Relaxed point defects in ZnTiN2 (Pm)

Each is one defect in a periodic cell, named by the atoms that it adds and removes. Nearby atoms may have rearranged, and its site needn't be the most stable one. Unless it was free, the lattice is the bulk crystal's, which may come from another functional.

One N vacancy (N47Ti24Zn24, charge +3), loosely relaxed in r2SCAN+rVV10:
95
Lattice="11.2973 0 -0.0086 5.6487 9.7934 -0.0043 5.6227 0 10.3676" pbc="T T T"
Ti 8.943 1.611 -0.007
Zn 3.284 4.906 0.01
Zn 8.933 4.886 0.005
Ti 14.593 8.182 -0.009
Zn 6.113 -0.001 0.091
N 8.894 1.702 1.918
N 3.272 1.751 1.915
N 6.178 3.293 1.906
N 11.854 3.285 1.896
N 6.207 6.507 1.9
N 11.829 6.499 1.902
N 8.923 8.04 1.91
N 14.543 8.093 1.917
N 6.065 -0.001 2.035
N 8.871 4.885 2.047
N 14.52 4.91 2.044
Ti 7.958 3.26 2.542
Ti 13.608 6.533 2.539
Zn 7.893 0.004 2.635
Zn 5.256 1.615 2.641
Ti 13.647 3.276 2.554
Zn 5.162 4.869 2.606
Zn 10.812 4.925 2.601
Ti 7.999 6.517 2.563
Zn 10.906 8.177 2.636
Zn 2.877 -0.001 2.66
Zn 10.663 1.964 2.671
Zn 16.312 7.828 2.667
N 7.932 3.19 4.512
N 13.587 3.213 4.519
N 7.938 6.582 4.529
N 13.58 6.605 4.51
N 13.751 -0.001 4.573
N 10.783 1.695 4.59
N 10.864 4.879 4.635
N 16.513 4.914 4.632
N 16.435 8.098 4.586
N 8.073 -0.001 4.675
N 5.112 1.713 4.688
N 10.764 8.079 4.683
Ti 8.938 1.62 5.182
Ti 14.573 1.632 5.191
Ti 6.083 3.277 5.19
Ti 11.742 3.259 5.197
Zn 8.926 4.884 5.206
Zn 14.574 4.91 5.201
Ti 11.732 6.515 5.187
Ti 17.389 6.534 5.195
Ti 8.927 8.162 5.195
Ti 14.59 8.174 5.177
Zn 11.776 0.001 5.256
Zn 11.754 9.791 5.38
N 8.92 1.75 7.074
N 14.522 1.726 7.088
N 6.192 3.309 7.093
N 11.832 3.288 7.092
N 11.843 6.483 7.091
N 17.483 6.504 7.091
N 14.569 8.042 7.069
N 8.873 8.067 7.092
N 11.737 -0.001 7.184
N 8.869 4.904 7.236
N 14.517 4.891 7.231
N 11.75 9.792 7.396
Zn 8.054 0 7.673
Zn 5.14 1.671 7.689
Ti 7.988 3.27 7.728
Ti 13.618 3.263 7.74
Ti 7.972 6.529 7.749
Ti 13.637 6.522 7.728
Zn 10.788 8.121 7.689
Zn 13.557 0.002 7.78
Zn 10.851 1.575 7.78
Zn 10.807 4.884 7.784
Zn 16.455 4.909 7.78
Zn 16.5 8.217 7.774
Zn 11.758 9.792 9.583
N 7.925 3.201 9.704
N 13.563 3.189 9.715
N 13.574 6.594 9.704
N 19.213 6.604 9.715
N 13.732 -0.001 9.813
N 10.74 1.726 9.812
N 16.39 1.721 9.823
N 10.844 4.907 9.823
N 16.494 4.884 9.819
N 10.742 8.07 9.827
N 16.392 8.067 9.807
N 13.764 9.792 9.795
Ti 17.372 3.258 10.34
Ti 11.722 6.533 10.344
Ti 8.925 1.628 10.357
Ti 11.706 3.267 10.356
Ti 17.354 6.526 10.351
Ti 14.578 8.165 10.353

One N vacancy (N47Ti24Zn24, charge -3), loosely relaxed in r2SCAN+rVV10:
95
Lattice="11.2973 0 -0.0086 5.6487 9.7934 -0.0043 5.6227 0 10.3676" pbc="T T T"
Ti 3.3 1.614 0.007
Ti 8.945 1.638 0.017
Zn 3.31 4.899 0.044
Ti 8.945 8.156 0.014
Ti 14.599 8.181 0
Zn 6.125 0 0.083
Zn 6.124 9.792 0.08
N 3.264 1.723 1.911
N 8.901 1.759 1.922
N 6.171 3.259 1.867
N 11.833 3.311 1.868
N 6.17 6.532 1.872
N 11.835 6.485 1.875
N 8.899 8.032 1.918
N 14.559 8.071 1.904
N 11.746 0.004 2.02
N 8.861 4.896 2.034
N 11.749 9.786 2.024
N 14.585 4.897 2.06
Ti 13.639 3.276 2.517
Ti 13.641 6.517 2.524
Zn 7.943 0.013 2.597
Zn 5.19 1.574 2.625
Zn 10.846 1.598 2.586
Ti 7.939 3.286 2.575
Zn 10.804 4.897 2.585
Ti 7.938 6.505 2.577
Zn 10.842 8.196 2.588
Zn 16.487 8.217 2.618
Zn 7.939 9.784 2.593
Zn 5.292 4.892 2.859
N 7.952 3.157 4.536
N 13.576 3.24 4.472
N 7.943 6.637 4.535
N 13.57 6.561 4.476
N 13.764 0.026 4.617
N 10.777 1.722 4.625
N 5.118 1.788 4.64
N 10.837 4.896 4.622
N 16.42 8.009 4.635
N 10.768 8.074 4.626
N 13.767 9.772 4.622
Ti 14.603 1.681 5.144
Zn 14.88 4.896 5.112
Ti 14.606 8.117 5.145
Ti 8.942 1.604 5.194
Ti 11.736 3.269 5.162
Ti 6.079 3.444 5.171
Zn 8.877 4.901 5.173
Ti 17.364 6.343 5.161
Ti 11.73 6.526 5.159
Ti 8.934 8.191 5.191
Zn 6.108 0.042 5.262
Zn 17.409 9.753 5.252
N 8.913 1.709 7.105
N 14.574 1.764 7.082
N 6.224 3.275 7.105
N 11.813 3.283 7.076
N 11.817 6.506 7.073
N 17.522 6.51 7.094
N 14.571 8.026 7.08
N 8.915 8.083 7.101
N 6.109 -0.001 7.213
N 8.868 4.898 7.212
N 14.467 4.894 7.244
N 17.405 9.787 7.202
Zn 13.602 0.03 7.749
Ti 7.992 3.258 7.732
Ti 13.608 3.261 7.721
Zn 16.458 4.892 7.652
Ti 7.992 6.536 7.733
Ti 13.61 6.527 7.722
Zn 16.497 8.193 7.749
Zn 13.603 9.765 7.749
Zn 5.199 1.591 7.761
Zn 10.838 1.571 7.767
Zn 10.803 4.896 7.757
Zn 10.837 8.215 7.765
N 7.94 3.201 9.722
N 13.56 3.194 9.703
N 13.557 6.598 9.704
N 19.234 6.595 9.715
N 13.746 0.016 9.806
N 10.741 1.71 9.811
N 16.391 1.73 9.812
N 10.835 4.895 9.78
N 16.476 4.899 9.772
N 10.74 8.078 9.809
N 16.392 8.065 9.811
N 13.743 9.777 9.807
Ti 17.365 3.279 10.323
Ti 17.362 6.518 10.33
Ti 11.699 3.264 10.359
Zn 14.548 4.898 10.359
Ti 11.698 6.526 10.361

One N vacancy (N47Ti24Zn24, charge -1), loosely relaxed in r2SCAN+rVV10:
95
Lattice="11.2973 0 -0.0086 5.6487 9.7934 -0.0043 5.6227 0 10.3676" pbc="T T T"
Ti 3.308 1.606 0.041
Ti 11.751 3.265 0.001
Zn 3.286 4.886 0.024
Zn 8.935 4.907 0.022
Ti 6.101 6.527 0.008
Ti 8.96 8.188 0.037
Zn 0.506 0 0.109
Zn 6.144 0 0.066
N 3.226 1.682 1.949
N 8.889 1.743 1.877
N 6.183 3.287 1.886
N 11.828 3.286 1.901
N 6.182 6.507 1.91
N 11.834 6.505 1.879
N 14.538 8.049 1.873
N 8.876 8.107 1.947
N 6.105 -0.001 2.006
N 11.744 0 2.037
N 8.864 4.918 2.056
N 14.513 4.876 2.051
Ti 7.975 3.271 2.534
Ti 13.624 6.521 2.531
Zn 7.938 0.002 2.578
Zn 5.174 1.564 2.592
Zn 10.814 1.584 2.575
Ti 13.623 3.228 2.579
Zn 5.167 4.895 2.598
Zn 10.816 4.898 2.592
Ti 7.975 6.564 2.589
Zn 10.826 8.226 2.585
Zn 16.463 8.21 2.57
Zn 2.194 -0.001 2.888
N 13.582 3.141 4.532
N 7.927 3.212 4.51
N 13.575 6.581 4.507
N 7.933 6.653 4.544
N 5.12 1.745 4.631
N 10.734 1.724 4.61
N 10.865 4.886 4.632
N 16.514 4.907 4.63
N 10.773 8.045 4.624
N 16.385 8.071 4.606
N 13.738 9.792 4.607
Zn 17.531 9.792 5.118
Ti 14.631 1.485 5.203
Ti 8.923 1.623 5.168
Ti 11.738 3.236 5.172
Ti 6.081 3.279 5.192
Zn 8.92 4.935 5.178
Zn 14.568 4.858 5.174
Ti 11.73 6.512 5.189
Ti 17.384 6.557 5.169
Ti 14.574 8.169 5.164
Ti 8.988 8.308 5.204
Zn 6.075 0.001 5.273
N 11.795 0 7.093
N 8.913 1.728 7.079
N 14.595 1.745 7.089
N 6.199 3.298 7.104
N 11.834 3.283 7.093
N 11.851 6.495 7.102
N 17.485 6.508 7.092
N 8.947 8.048 7.092
N 14.562 8.063 7.074
N 8.877 4.881 7.222
N 14.524 4.912 7.218
N 11.768 9.792 7.215
Zn 13.632 0 7.681
Zn 10.859 1.557 7.735
Ti 7.993 3.248 7.736
Ti 13.636 3.263 7.695
Ti 7.99 6.528 7.699
Ti 13.644 6.544 7.739
Zn 16.508 8.236 7.728
Zn 7.958 0.001 7.771
Zn 5.216 1.579 7.791
Zn 10.815 4.886 7.779
Zn 16.462 4.908 7.774
Zn 10.865 8.212 7.785
N 7.933 3.179 9.717
N 13.573 3.21 9.682
N 13.582 6.616 9.719
N 19.225 6.586 9.679
N 19.404 9.792 9.749
N 8.102 -0.001 9.811
N 10.745 1.716 9.793
N 16.406 1.725 9.819
N 10.847 4.894 9.821
N 16.495 4.898 9.816
N 10.762 8.067 9.825
N 16.396 8.077 9.788
Ti 14.573 1.625 10.337
Ti 11.719 3.256 10.345
Ti 17.368 6.536 10.337
Ti 20.226 8.168 10.332

One N vacancy (N47Ti24Zn24, charge -2, atomic moments summing to 0.8 μB), loosely relaxed in r2SCAN+rVV10:
95
Lattice="11.2973 0 -0.0086 5.6487 9.7934 -0.0043 5.6227 0 10.3676" pbc="T T T"
Ti 3.298 1.618 -0.003
Ti 8.946 1.635 0.012
Zn 3.302 4.897 0.043
Zn 8.921 4.898 -0.006
Ti 8.947 8.159 0.014
Ti 14.598 8.175 -0.011
Zn 0.476 0.001 0.083
Zn 11.773 9.791 0.076
N 3.26 1.731 1.902
N 8.903 1.756 1.917
N 6.174 3.269 1.87
N 11.848 3.304 1.886
N 6.174 6.522 1.874
N 11.85 6.49 1.891
N 8.901 8.035 1.918
N 14.556 8.062 1.894
N 11.747 0.002 2.02
N 8.869 4.897 2.037
N 11.748 9.79 2.021
N 14.583 4.899 2.063
Ti 13.649 3.274 2.531
Ti 13.65 6.52 2.538
Zn 7.942 0.01 2.591
Zn 5.192 1.58 2.609
Zn 10.844 1.59 2.589
Ti 7.949 3.283 2.567
Zn 10.81 4.897 2.588
Ti 7.948 6.508 2.573
Zn 10.842 8.203 2.59
Zn 16.489 8.211 2.6
Zn 7.94 9.788 2.591
Zn 5.287 4.894 2.842
N 7.949 3.168 4.53
N 13.582 3.225 4.493
N 7.943 6.628 4.535
N 13.579 6.573 4.499
N 13.771 0.024 4.618
N 10.775 1.721 4.628
N 5.123 1.79 4.633
N 10.845 4.896 4.624
N 16.421 8.003 4.625
N 10.773 8.073 4.629
N 13.774 9.773 4.619
Ti 6.062 3.43 5.144
Zn 14.865 4.895 5.123
Ti 17.352 6.361 5.138
Ti 8.941 1.609 5.188
Ti 14.608 1.668 5.161
Ti 11.735 3.268 5.165
Zn 8.891 4.899 5.172
Ti 11.732 6.525 5.166
Ti 14.609 8.129 5.162
Ti 8.938 8.186 5.187
Zn 6.116 0.039 5.26
Zn 17.414 9.754 5.25
N 8.908 1.717 7.099
N 14.565 1.759 7.082
N 6.213 3.298 7.082
N 11.817 3.282 7.074
N 11.82 6.507 7.075
N 17.511 6.489 7.076
N 14.564 8.033 7.082
N 8.908 8.074 7.098
N 6.104 0.009 7.208
N 8.87 4.898 7.213
N 17.401 9.78 7.199
N 14.476 4.895 7.254
Ti 7.982 3.261 7.719
Ti 13.609 3.263 7.725
Zn 16.453 4.892 7.689
Ti 7.982 6.532 7.723
Ti 13.611 6.527 7.727
Zn 13.597 0.023 7.753
Zn 5.201 1.602 7.76
Zn 10.836 1.566 7.765
Zn 10.805 4.896 7.761
Zn 10.836 8.223 7.763
Zn 16.498 8.185 7.751
Zn 13.597 9.772 7.754
N 7.923 3.201 9.71
N 13.557 3.194 9.705
N 13.555 6.6 9.707
N 19.219 6.594 9.704
N 13.747 0.011 9.806
N 10.739 1.712 9.807
N 16.392 1.735 9.809
N 10.832 4.896 9.785
N 16.48 4.898 9.793
N 10.741 8.078 9.807
N 16.393 8.058 9.81
N 13.746 9.78 9.806
Ti 17.363 3.276 10.344
Ti 17.361 6.518 10.348
Ti 11.698 3.264 10.359
Ti 11.697 6.526 10.361

One Zn vacancy (N48Ti24Zn23, charge -2), relaxed in r2SCAN+rVV10:
95
Lattice="11.2973 0 -0.0086 5.6487 9.7934 -0.0043 5.6227 0 10.3676" pbc="T T T"
Zn 6.155 0.001 0.048
Zn 3.284 4.894 0.016
Zn 8.933 4.901 0.013
N 3.284 1.732 1.887
N 8.907 1.742 1.893
N 6.202 3.286 1.9
N 11.84 3.297 1.905
N 6.192 6.496 1.911
N 11.855 6.507 1.897
N 8.936 8.06 1.883
N 14.555 8.055 1.89
N 6.129 0 1.993
N 8.875 4.91 2.049
N 14.524 4.886 2.045
Zn 2.339 0.001 2.484
Zn 10.828 1.607 2.509
Ti 13.636 3.238 2.535
Ti 7.99 3.265 2.547
Ti 13.641 6.53 2.546
Ti 7.987 6.557 2.542
Zn 16.477 8.186 2.506
Zn 7.962 0.004 2.591
Zn 5.212 1.569 2.589
Zn 5.173 4.885 2.599
Zn 10.823 4.91 2.594
Zn 10.863 8.224 2.583
N 11.768 -0.001 2.824
N 7.917 3.227 4.52
N 13.581 3.179 4.499
N 7.932 6.616 4.507
N 13.567 6.569 4.52
N 2.668 -0.001 4.637
N 8.137 0 4.615
N 5.164 1.722 4.62
N 10.66 1.902 4.648
N 10.843 4.942 4.629
N 16.492 4.852 4.626
N 16.312 7.89 4.644
N 10.816 8.069 4.615
Zn 17.416 9.792 4.888
Ti 8.908 1.649 5.211
Ti 14.64 1.631 5.189
Ti 6.086 3.258 5.204
Ti 11.724 3.311 5.186
Zn 8.913 4.915 5.189
Zn 14.561 4.88 5.185
Ti 11.736 6.534 5.2
Ti 17.372 6.48 5.183
Ti 14.561 8.146 5.208
Ti 8.995 8.163 5.193
Zn 6.139 -0.001 5.266
N 17.389 9.792 6.913
N 8.882 1.741 7.125
N 14.564 1.751 7.098
N 6.184 3.286 7.111
N 11.846 3.305 7.097
N 11.835 6.506 7.108
N 17.499 6.486 7.095
N 8.916 8.042 7.102
N 14.532 8.052 7.121
N 6.096 -0.001 7.202
N 8.877 4.895 7.224
N 14.526 4.899 7.22
Zn 13.531 0.001 7.666
Zn 10.862 1.534 7.686
Ti 13.637 3.266 7.73
Ti 7.991 6.527 7.738
Ti 13.624 6.527 7.748
Zn 16.512 8.257 7.68
Zn 7.902 0.001 7.834
Zn 5.196 1.548 7.843
Ti 7.974 3.266 7.75
Zn 10.812 4.897 7.789
Zn 16.461 4.897 7.786
Zn 10.843 8.245 7.838
N 13.745 0.001 9.719
N 7.921 3.201 9.71
N 13.561 3.22 9.702
N 13.572 6.595 9.708
N 19.213 6.576 9.702
N 16.447 8.079 9.747
N 10.794 1.716 9.751
N 16.318 1.857 9.799
N 10.837 4.867 9.823
N 16.487 4.928 9.819
N 10.673 7.936 9.803
N 13.907 9.792 9.79
Ti 8.96 1.618 10.332
Ti 14.564 1.622 10.34
Ti 17.372 6.543 10.348
Ti 14.613 8.176 10.328
Ti 20.217 8.175 10.337
Ti 11.722 3.252 10.352
Ti 17.354 3.274 10.354
Ti 11.707 6.518 10.359

One Ti vacancy (N48Ti23Zn24, charge -4), loosely relaxed in r2SCAN+rVV10:
95
Lattice="11.2973 0 -0.0086 5.6487 9.7934 -0.0043 5.6227 0 10.3676" pbc="T T T"
Zn 6.127 0.022 0.082
Zn 0.471 0.066 0.095
N 3.255 1.714 1.917
N 8.915 1.752 1.918
N 6.202 3.29 1.88
N 6.194 6.5 1.894
N 11.837 6.521 1.934
N 8.918 8.047 1.897
N 14.55 8.069 1.9
N 6.109 0.018 2.038
N 8.861 4.896 2.029
N 14.537 4.943 2.024
N 17.41 9.768 2.035
Zn 10.855 1.597 2.503
Ti 7.99 3.251 2.542
Zn 10.807 4.918 2.525
Ti 7.985 6.532 2.527
Ti 13.624 6.539 2.539
Zn 2.311 0.012 2.567
Zn 7.96 0.027 2.561
Zn 5.176 1.595 2.581
N 11.877 3.293 2.625
Ti 13.684 3.276 2.616
Zn 5.173 4.89 2.575
Zn 10.853 8.219 2.573
Zn 16.478 8.2 2.568
N 7.935 3.206 4.524
N 7.931 6.598 4.504
N 13.587 6.592 4.523
N 5.162 1.726 4.629
N 13.743 3.199 4.601
N 16.536 4.902 4.612
N 10.762 8.089 4.624
N 16.412 8.055 4.615
N 13.765 9.772 4.609
N 19.421 9.782 4.605
N 10.731 1.666 4.668
N 10.812 4.969 4.667
Ti 11.743 3.265 4.863
Ti 8.931 1.616 5.188
Ti 14.643 1.599 5.209
Ti 6.096 3.27 5.213
Zn 8.906 4.894 5.213
Zn 14.618 4.926 5.214
Ti 11.722 6.542 5.177
Ti 17.388 6.528 5.178
Ti 8.943 8.166 5.173
Ti 14.593 8.163 5.176
Zn 17.425 9.786 5.243
Zn 6.131 0.008 5.258
N 11.847 3.298 6.915
N 8.908 1.729 7.084
N 14.559 1.7 7.089
N 6.166 3.293 7.099
N 11.837 6.506 7.085
N 17.491 6.509 7.07
N 8.918 8.043 7.076
N 14.554 8.061 7.079
N 6.104 0.016 7.189
N 8.866 4.896 7.227
N 14.534 4.915 7.219
N 17.404 9.79 7.181
Ti 13.595 3.262 7.623
Zn 10.869 1.62 7.719
Zn 10.829 4.845 7.723
Ti 7.985 6.523 7.737
Ti 13.631 6.528 7.724
Zn 7.936 0.02 7.782
Ti 7.979 3.248 7.797
Zn 10.852 8.235 7.78
Zn 16.488 8.225 7.787
Zn 19.239 9.78 7.771
Zn 5.216 1.6 7.876
Zn 16.489 4.856 7.892
N 13.539 3.23 9.602
N 8.094 3.179 9.659
N 13.539 6.607 9.681
N 19.237 6.596 9.677
N 16.282 1.541 9.801
N 10.78 1.729 9.781
N 10.85 4.895 9.778
N 16.404 5.117 9.812
N 10.746 8.041 9.795
N 16.379 8.15 9.804
N 19.35 9.744 9.792
N 13.737 9.788 9.798
Ti 14.597 1.626 10.307
Ti 11.727 3.266 10.324
Zn 14.579 4.84 10.344
Ti 11.706 6.519 10.339
Ti 17.338 6.537 10.346
Ti 14.572 8.174 10.337
Ti 20.221 8.171 10.345
Ti 8.922 1.652 10.358
Zn 8.866 4.861 10.359

One Ti vacancy (N48Ti23Zn24, charge -3, atomic moments summing to 0.8 μB), loosely relaxed in r2SCAN+rVV10:
95
Lattice="11.2973 0 -0.0086 5.6487 9.7934 -0.0043 5.6227 0 10.3676" pbc="T T T"
Ti 3.298 1.653 -0.001
Zn 0.5 0.019 0.106
Zn 6.108 0.019 0.076
N 3.256 1.715 1.925
N 8.936 1.738 1.862
N 6.212 3.29 1.88
N 6.197 6.5 1.897
N 11.838 6.519 1.936
N 8.924 8.045 1.91
N 14.552 8.074 1.898
N 6.12 0.018 2.037
N 8.859 4.891 2.03
N 14.536 4.945 2.028
N 17.415 9.766 2.038
Zn 10.862 1.589 2.516
Ti 7.999 3.244 2.526
Zn 10.806 4.919 2.527
Ti 7.987 6.529 2.535
Ti 13.624 6.541 2.543
Zn 2.318 0.009 2.576
Zn 7.969 0.029 2.563
Zn 5.179 1.594 2.575
N 11.871 3.29 2.625
Ti 13.68 3.278 2.615
Zn 5.173 4.889 2.572
Zn 10.861 8.22 2.58
Zn 16.481 8.193 2.574
N 7.941 3.203 4.506
N 7.929 6.601 4.511
N 13.585 6.601 4.529
N 5.158 1.733 4.628
N 13.736 3.207 4.601
N 16.534 4.906 4.608
N 10.766 8.108 4.639
N 16.402 8.061 4.617
N 13.744 9.782 4.619
N 19.412 9.787 4.615
N 10.718 1.667 4.665
N 10.811 4.977 4.669
Ti 11.735 3.271 4.857
Zn 6.118 0.028 5.246
Ti 8.926 1.62 5.201
Ti 14.634 1.608 5.201
Ti 6.101 3.28 5.191
Zn 8.905 4.894 5.213
Zn 14.615 4.932 5.213
Ti 11.72 6.549 5.182
Ti 17.384 6.534 5.178
Ti 8.938 8.172 5.177
Ti 14.587 8.171 5.184
Zn 17.413 9.791 5.248
N 11.845 3.299 6.915
N 8.898 1.733 7.096
N 14.573 1.707 7.089
N 6.173 3.297 7.084
N 11.833 6.517 7.094
N 17.486 6.51 7.072
N 8.911 8.055 7.082
N 14.544 8.072 7.088
N 6.106 0.005 7.211
N 11.746 0.001 7.192
N 8.866 4.902 7.228
N 14.531 4.918 7.22
Ti 13.59 3.266 7.617
Zn 10.866 1.628 7.72
Zn 10.829 4.846 7.724
Ti 7.981 6.526 7.738
Ti 13.63 6.529 7.73
Zn 7.957 0.021 7.797
Zn 5.235 1.652 7.807
Ti 7.985 3.26 7.808
Zn 10.839 8.213 7.786
Zn 16.486 8.224 7.791
Zn 19.233 9.792 7.755
Zn 16.489 4.866 7.886
N 13.549 3.209 9.604
N 16.315 1.44 9.704
N 8.086 3.179 9.67
N 13.54 6.603 9.689
N 19.237 6.599 9.68
N 10.778 1.728 9.786
N 10.853 4.892 9.782
N 16.407 5.09 9.814
N 10.74 8.043 9.803
N 16.384 8.135 9.81
N 13.745 9.781 9.807
N 19.352 9.765 9.79
Ti 14.578 1.606 10.287
Ti 11.728 3.262 10.323
Zn 14.575 4.843 10.343
Ti 11.707 6.514 10.346
Ti 17.338 6.519 10.35
Zn 8.869 4.861 10.364
Ti 14.579 8.165 10.351
Ti 20.216 8.166 10.352

One interstitial N atom (N49Ti24Zn24, charge +1), loosely relaxed in r2SCAN+rVV10:
97
Lattice="11.2973 0 -0.0086 5.6487 9.7934 -0.0043 5.6227 0 10.3676" pbc="T T T"
Ti 8.985 1.646 0.004
Ti 6.11 3.257 0.043
Zn 3.281 4.899 0.016
Zn 8.936 4.89 0.035
Ti 6.108 6.527 0.009
Ti 11.758 6.534 -0.001
Ti 8.979 8.168 0.014
Ti 14.635 8.196 0.005
Zn 0.516 0.035 0.085
Zn 11.818 9.78 0.053
N 3.132 2.117 1.254
N 8.946 1.746 1.918
N 11.859 3.316 1.914
N 6.221 6.513 1.913
N 11.866 6.509 1.901
N 8.951 8.008 1.918
N 14.59 8.101 1.918
N 11.784 0.034 2.024
N 6.221 3.263 1.97
N 11.815 9.74 1.996
N 8.892 4.863 2.078
N 14.555 4.953 2.055
N 3.275 1.498 2.335
Ti 13.653 6.574 2.548
Zn 8.007 0.024 2.606
Zn 10.881 1.614 2.63
Ti 8.03 3.239 2.621
Ti 13.634 3.342 2.56
Zn 5.193 4.916 2.6
Zn 10.842 4.921 2.603
Ti 8.005 6.499 2.568
Zn 10.871 8.191 2.6
Zn 16.514 8.224 2.578
Zn 5.436 1.51 2.712
Zn 7.893 9.548 2.68
N 7.937 6.608 4.531
N 13.59 6.629 4.522
N 5.104 1.724 4.641
N 7.965 3.175 4.63
N 13.567 3.239 4.589
N 10.876 4.932 4.636
N 16.501 4.932 4.621
N 10.782 8.085 4.633
N 16.423 8.081 4.616
N 8.137 0.048 4.668
N 10.74 1.74 4.68
N 19.392 9.77 4.659
Ti 6.053 3.288 5.15
Ti 14.558 1.64 5.159
Ti 11.727 3.3 5.197
Zn 8.949 4.931 5.185
Zn 14.571 4.924 5.206
Ti 17.383 6.544 5.186
Ti 11.745 6.555 5.2
Ti 8.96 8.172 5.208
Ti 14.609 8.188 5.176
Zn 6.111 0.006 5.281
Ti 8.967 1.616 5.33
Zn 17.419 9.779 5.264
N 6.101 3.33 7.031
N 14.539 1.758 7.071
N 11.833 3.346 7.1
N 11.846 6.529 7.112
N 17.487 6.517 7.095
N 8.915 8.087 7.109
N 14.57 8.057 7.079
N 6.056 0.028 7.214
N 14.512 4.92 7.241
N 8.896 4.99 7.202
N 17.419 9.775 7.205
N 8.903 1.763 7.334
Ti 7.907 3.404 7.615
Zn 10.976 1.622 7.699
Ti 13.632 3.28 7.734
Ti 13.634 6.545 7.75
Ti 19.278 6.584 7.744
Zn 13.529 9.697 7.708
Zn 13.612 0.022 7.768
Zn 5.168 1.62 7.776
Zn 10.812 4.931 7.814
Zn 16.44 4.932 7.794
Zn 10.831 8.23 7.804
Zn 16.489 8.219 7.78
N 7.867 3.338 9.519
Ti 8.967 1.641 9.618
N 13.568 3.207 9.72
N 13.587 6.6 9.729
N 19.235 6.629 9.722
N 13.795 0.023 9.805
N 10.844 1.694 9.774
N 16.427 1.753 9.81
N 16.489 4.905 9.833
N 10.786 8.081 9.84
N 16.408 8.066 9.814
N 13.758 9.772 9.77
N 10.859 4.877 9.853
Ti 17.39 3.292 10.354

One interstitial N atom (N49Ti24Zn24, charge +3), relaxed in r2SCAN+rVV10:
97
Lattice="11.2973 0 -0.0086 5.6487 9.7934 -0.0043 5.6227 0 10.3676" pbc="T T T"
Ti 8.953 1.628 -0.004
Zn 3.289 4.918 0.004
Zn 8.936 4.908 0.003
Zn 6.125 0.013 0.091
N 17.295 9.483 1.69
N 8.892 1.734 1.923
N 3.316 1.79 1.896
N 6.188 3.309 1.897
N 11.863 3.349 1.886
N 6.215 6.488 1.881
N 11.839 6.517 1.892
N 8.946 8.047 1.911
N 14.527 8.094 1.896
N 6.072 0.015 2.037
N 8.882 4.901 2.042
N 14.535 4.926 2.037
N 12.086 0.478 2.37
Ti 7.959 3.287 2.547
Ti 13.662 3.299 2.543
Ti 13.612 6.539 2.539
Zn 7.906 0.02 2.628
Zn 5.294 1.646 2.644
Zn 5.172 4.872 2.605
Zn 10.813 4.971 2.605
Ti 8.006 6.531 2.552
Zn 10.937 8.178 2.636
Zn 3.052 0.028 2.703
Zn 10.621 2.105 2.727
Zn 16.282 7.774 2.669
N 7.935 3.212 4.518
N 13.596 3.222 4.509
N 7.941 6.6 4.518
N 13.593 6.618 4.508
N 13.795 0.015 4.6
N 10.777 1.739 4.639
N 10.87 4.903 4.636
N 16.52 4.926 4.629
N 16.441 8.109 4.588
N 8.084 0.016 4.672
N 5.131 1.73 4.687
N 10.783 8.094 4.681
Ti 8.933 1.641 5.197
Ti 14.594 1.658 5.202
Ti 6.09 3.296 5.198
Ti 11.756 3.291 5.209
Zn 8.931 4.911 5.199
Zn 14.583 4.923 5.193
Ti 11.746 6.532 5.187
Ti 17.394 6.548 5.19
Ti 8.945 8.166 5.197
Ti 14.599 8.189 5.177
Zn 11.791 0.02 5.261
Zn 6.118 0.017 5.381
N 14.536 1.744 7.097
N 8.921 1.764 7.091
N 6.196 3.321 7.101
N 11.844 3.306 7.101
N 11.856 6.487 7.088
N 17.484 6.516 7.085
N 8.873 8.077 7.089
N 14.578 8.058 7.069
N 11.749 0.015 7.186
N 8.873 4.916 7.227
N 14.526 4.905 7.222
N 6.111 0.004 7.393
Zn 8.062 0.012 7.679
Zn 5.152 1.677 7.697
Ti 7.992 3.288 7.735
Ti 13.632 3.281 7.743
Ti 7.973 6.538 7.738
Ti 13.65 6.536 7.724
Zn 10.792 8.122 7.662
Zn 13.568 0.021 7.781
Zn 10.859 1.593 7.771
Zn 10.806 4.898 7.778
Zn 16.458 4.923 7.776
Zn 16.508 8.231 7.771
Zn 11.752 9.774 9.549
N 7.927 3.214 9.708
N 13.575 3.205 9.714
N 13.579 6.609 9.699
N 19.208 6.605 9.702
N 8.115 0.009 9.809
N 13.741 0.014 9.812
N 10.758 1.729 9.802
N 16.403 1.725 9.832
N 10.843 4.899 9.812
N 16.492 4.903 9.811
N 10.724 8.037 9.772
N 16.402 8.086 9.801
Ti 8.943 1.641 10.344
Ti 11.716 3.271 10.348
Ti 17.37 3.28 10.335
Ti 11.718 6.524 10.323
Ti 17.354 6.54 10.342
Ti 20.212 8.178 10.336
Ti 14.589 8.177 10.354
